Relaxed surfaces of LaNi4Rh (Cmmm)

Miller indices refer to the conventional cell with roughly a = 5.0 Å, b = 8.9 Å, c = 4.0 Å. A slab's termination, or an adsorbate's site, needn't be the most stable one. Unless it was free, the lattice is the bulk crystal's, which may come from another functional.

A (010) slab (3 La, 12 Ni and 3 Rh atoms, net moment 7.7 μB), relaxed in r2SCAN with the first 6 atoms held:
18
Lattice="3.9842 0 0 0 4.8836 0 0 0 27.573" pbc="T T F"
Ni 0 2.442 12.345
Ni 1.992 1.221 12.966
Ni 1.992 3.663 12.966
Ni 0 0 13.586
Rh 1.992 0 15.228
La 0 2.442 15.228
Ni 0 0 8.037
Ni 1.992 1.196 8.495
Ni 1.992 3.688 8.495
Ni 0 2.442 8.781
La 0 0 10.738
Rh 1.992 2.442 10.675
Ni 0 0 16.894
Ni 1.992 1.218 17.481
Ni 1.992 3.665 17.481
Ni 0 2.442 18.155
La 0 0 19.711
Rh 1.992 2.442 19.679

A (110) slab (3 La, 12 Ni and 3 Rh atoms, net moment 7.9 μB), relaxed in r2SCAN with the first 6 atoms held:
18
Lattice="3.9842 0 0 0 5.1418 0 0 0 27.1642" pbc="T T F"
Ni 0 4.924 12.118
Ni 1.992 0.908 12.898
Rh 1.992 3.479 12.898
Ni 0 2.034 13.677
Ni 1.992 2.068 15.046
La 0 4.638 15.046
Ni 0 2.501 8.061
Rh 1.992 1.121 8.612
Ni 1.992 3.664 8.619
Ni 0 4.855 9.032
Ni 1.992 4.907 10.702
La 0 2.325 10.8
Ni 0 2.097 16.429
Ni 1.992 3.246 17.181
Rh 1.992 0.691 17.26
Ni 0 4.342 17.992
La 0 1.831 19.23
Ni 1.992 4.338 19.278

A (131) slab (10 La, 40 Ni and 10 Rh atoms, net moment 25.6 μB), relaxed in r2SCAN:
60
Lattice="8.6103 0 0 -0.3006 9.4785 0 0 0 26.4279" pbc="T T F"
Ni 0.154 0.239 8.107
Ni 1.445 2.051 8.841
Ni 5.485 6.725 8.817
La 4.454 1.99 8.859
La -0.022 6.715 8.858
Ni 7.395 1.959 8.965
Ni 2.26 4.369 9.004
Ni 2.99 6.652 9.002
Rh 2.023 9.048 9.001
Ni 6.426 9.044 8.962
Rh 6.481 4.409 9.064
Ni 0.148 3.698 9.926
Ni 4.306 8.427 9.93
Ni 5.933 0.683 10.915
Rh 2.399 2.946 11.025
Ni 1.482 5.411 10.961
Rh 6.545 7.645 11.004
Ni 2.222 7.687 11.049
La 0.28 0.587 11.086
Ni 3.26 0.561 11.11
Ni 6.682 2.951 11.063
La 4.453 5.33 11.127
Ni 7.437 5.27 11.179
Ni 4.606 2.276 12.124
Ni 0.149 7.022 12.118
Ni 6.016 3.979 13.148
Ni 1.548 8.724 13.126
Ni 2.528 1.55 13.214
Rh 6.833 1.55 13.214
La 0.306 3.897 13.236
Rh 2.378 6.289 13.214
Ni 6.683 6.289 13.214
La 4.45 8.68 13.192
Ni 3.208 3.854 13.302
Ni 7.35 8.598 13.28
Ni 0.451 0.823 14.304
Ni 4.607 5.556 14.31
Ni 5.93 7.307 15.249
Ni 1.797 2.538 15.318
La 4.776 2.512 15.342
La 0.303 7.248 15.301
Ni 6.985 0.148 15.365
Rh 2.658 0.153 15.403
Ni 2.534 4.891 15.379
Rh 6.822 4.932 15.424
Ni 7.734 2.416 15.513
Ni 3.274 7.166 15.467
Ni 0.45 4.151 16.498
Ni 4.608 8.879 16.502
Rh 2.733 3.529 17.427
Ni 1.766 5.925 17.426
Ni 2.496 8.209 17.424
Rh 6.885 8.168 17.364
Ni 6.272 1.14 17.463
Ni 6.94 3.533 17.466
Ni 3.612 1.048 17.587
La 0.603 1.109 17.569
La 4.778 5.863 17.57
Ni 7.881 5.852 17.611
Ni 4.902 2.86 18.321

A (221) slab (12 La, 48 Ni and 12 Rh atoms, net moment 30.4 μB), relaxed in r2SCAN:
72
Lattice="9.3458 0 0 -2.5519 9.9619 0 0 0 26.988" pbc="T T F"
La 6.544 9.833 8.035
Ni 3.346 3.502 8.657
Ni 2.099 8.528 8.657
Rh 6.454 0.41 8.846
Ni 1.062 2.852 8.838
Ni 5.705 2.875 8.811
Rh 4.996 5.396 8.792
Ni -0.244 7.945 8.846
Ni 4.464 7.829 8.909
Ni 8.028 2.457 9.089
Ni 6.808 7.081 9.125
La 3.493 0.899 9.674
La 2.121 5.869 9.651
Ni 6.952 4.508 10.042
Ni 5.508 9.33 10.509
Rh 0.431 1.262 10.605
Ni -1.524 8.739 10.647
Ni -0.164 3.803 10.661
Ni 4.569 3.839 10.68
Rh -0.753 6.287 10.67
Ni 3.201 8.767 10.711
Ni 2.181 3.247 10.859
Ni 0.85 8.274 10.889
La 6.822 1.797 11.608
La 5.534 6.668 11.632
Ni 2.153 0.234 12.204
Ni 0.858 5.225 12.342
Rh 3.827 2.163 12.497
Ni 3.178 4.66 12.535
Ni 7.827 4.662 12.48
Rh 2.514 7.139 12.521
Ni 1.914 9.643 12.55
Ni 6.61 9.645 12.589
Ni 4.252 9.07 12.846
Ni 5.508 4.059 12.888
La 0.859 2.588 13.472
La -0.445 7.614 13.516
Ni 5.508 1.132 14.142
Ni 4.252 6.143 14.1
Ni 3.15 0.557 14.399
Ni 7.846 0.559 14.438
Rh 7.246 3.063 14.467
Ni 1.933 5.54 14.508
Ni 6.582 5.542 14.453
Rh 5.933 8.039 14.491
Ni -0.444 4.977 14.646
Ni 0.814 0.006 14.784
La 4.226 3.534 15.356
La 2.938 8.405 15.38
Ni -0.436 1.928 16.099
Ni -1.767 6.955 16.129
Ni 6.559 1.435 16.277
Ni 1.938 1.463 16.341
Rh 1.167 3.915 16.318
Ni 0.578 6.4 16.327
Ni 5.191 6.363 16.308
Rh -0.017 8.94 16.383
Ni 4.252 0.872 16.479
Ni 2.808 5.694 16.946
La 7.639 4.333 17.337
La 6.267 9.303 17.314
Ni 2.952 3.121 17.863
Ni 1.732 7.745 17.899
Ni 0.658 2.257 18.142
Ni 5.296 2.373 18.079
Ni -0.648 7.35 18.15
Rh 3.306 9.793 18.142
Rh 4.764 4.806 18.196
Ni 4.055 7.327 18.177
Ni 7.661 1.674 18.331
Ni 6.414 6.7 18.331
La 3.216 0.369 18.953

A (041) slab (12 La, 48 Ni and 12 Rh atoms, net moment 30.9 μB), relaxed in r2SCAN:
72
Lattice="9.4833 0 0 -2.5149 9.4379 0 0 0 27.4444" pbc="T T F"
La 6.676 9.35 8.023
Ni 4.757 1.25 8.504
Ni 3.577 6.019 8.637
Rh 5.967 6.835 8.844
Rh 7.251 1.753 8.875
Ni 2.456 1.929 8.881
Ni 1.892 4.261 8.881
Ni 1.236 6.66 8.877
Ni 0.56 8.987 8.886
Ni 0.173 2.613 9.259
Ni -1.038 7.259 9.294
La 4.979 3.821 9.69
La 3.505 8.543 9.85
Ni -0.049 5.038 10.026
Ni 1.313 0.347 10.25
Rh 3.799 1.043 10.794
Ni 8.576 1.025 10.831
Ni 7.917 3.366 10.768
Rh 2.46 5.686 10.826
Ni 7.27 5.732 10.774
Ni 6.672 8.096 10.84
Ni 4.939 6.363 11.095
Ni 6.254 1.67 11.196
La 1.502 2.942 11.735
La 0.217 7.621 11.776
Ni 6.263 4.18 12.338
Ni 4.99 8.929 12.337
Rh 0.511 0.137 12.738
Ni 5.213 0.126 12.726
Ni 4.604 2.503 12.722
Ni 3.99 4.842 12.706
Rh -0.734 4.858 12.669
Ni 3.337 7.208 12.711
Ni 2.95 0.8 13.216
Ni 1.723 5.499 13.262
La 7.691 2.058 13.739
La 6.384 6.746 13.705
Ni 2.868 3.305 14.182
Ni 1.641 8.005 14.228
Ni 1.254 1.597 14.733
Ni 0.601 3.963 14.738
Ni -0.013 6.301 14.723
Ni -0.622 8.679 14.719
Rh 4.08 8.668 14.706
Rh 5.325 3.946 14.776
Ni 7.812 4.624 15.106
Ni 6.569 9.313 15.107
La 4.374 1.184 15.668
La 3.089 5.863 15.709
Ni -1.663 7.134 16.248
Ni -0.347 2.441 16.349
Ni 7.403 0.709 16.604
Rh 2.131 3.118 16.619
Ni 5.499 7.78 16.614
Ni 6.805 3.073 16.671
Ni 6.158 5.438 16.676
Rh 0.792 7.761 16.651
Ni 3.279 8.457 17.194
Ni 4.64 3.767 17.419
La 1.086 0.261 17.594
La -0.388 4.984 17.754
Ni 5.629 1.545 18.15
Ni 4.418 6.192 18.185
Rh 8.107 1.969 18.601
Ni 3.355 2.144 18.568
Ni 2.699 4.544 18.564
Ni 2.135 6.876 18.563
Rh 6.824 7.052 18.569
Ni 1.517 9.256 18.558
Ni 1.014 2.786 18.808
Ni -0.166 7.554 18.94
La 4.883 8.892 19.421

A (130) slab (10 La, 40 Ni and 10 Rh atoms, net moment 24.9 μB), relaxed in r2SCAN:
60
Lattice="7.9684 0 0 0 8.6103 0 0 0 28.4724" pbc="T T F"
Ni 1.992 6.516 7.971
Rh 1.992 2.237 8.109
La 0.085 4.157 9.067
La 3.899 4.157 9.067
Ni 0.003 7.228 9.069
Ni 3.981 7.228 9.069
Ni 3.989 1.182 9.245
Ni 7.963 1.182 9.245
Ni 1.992 8.497 9.213
Ni 5.976 8.488 9.25
Rh 5.976 6.23 10.277
Ni 5.976 1.928 10.375
Rh 1.992 6.197 10.367
Ni 1.992 1.918 10.497
Ni 3.993 2.685 11.508
Ni 7.96 2.685 11.508
Ni 5.976 4.026 11.567
Ni 1.992 4.017 11.665
Ni 0.002 5.354 11.714
Ni 3.982 5.354 11.714
La 0.004 8.33 11.744
La 3.98 8.33 11.744
Rh 5.976 1.805 12.94
Ni 1.992 6.085 12.941
Ni 5.976 6.104 12.859
Rh 1.992 1.796 13.011
Ni 3.988 6.748 14.101
Ni 7.965 6.748 14.101
La 0 3.854 14.236
La 3.984 3.854 14.236
Ni 5.976 8.167 14.206
Ni 1.992 8.152 14.266
Ni 0.003 0.961 14.371
Ni 3.981 0.961 14.371
Ni 5.976 1.624 15.531
Rh 1.992 5.904 15.533
Rh 5.976 5.913 15.461
Ni 1.992 1.605 15.613
La 3.988 7.989 16.728
La 7.964 7.989 16.728
Ni 3.987 2.355 16.759
Ni 7.966 2.355 16.759
Ni 5.976 3.692 16.807
Ni 1.992 3.682 16.905
Ni 0.009 5.023 16.965
Ni 3.975 5.023 16.965
Ni 5.976 5.791 17.976
Rh 5.976 1.512 18.105
Ni 1.992 5.781 18.098
Rh 1.992 1.478 18.195
Ni 0.005 6.527 19.228
Ni 3.979 6.527 19.228
Ni 1.992 7.831 19.223
Ni 5.976 7.822 19.259
Ni 3.987 0.481 19.403
Ni 7.965 0.481 19.403
La 4.069 3.552 19.406
La 7.883 3.552 19.406
Rh 5.976 5.472 20.363
Ni 5.976 1.193 20.501
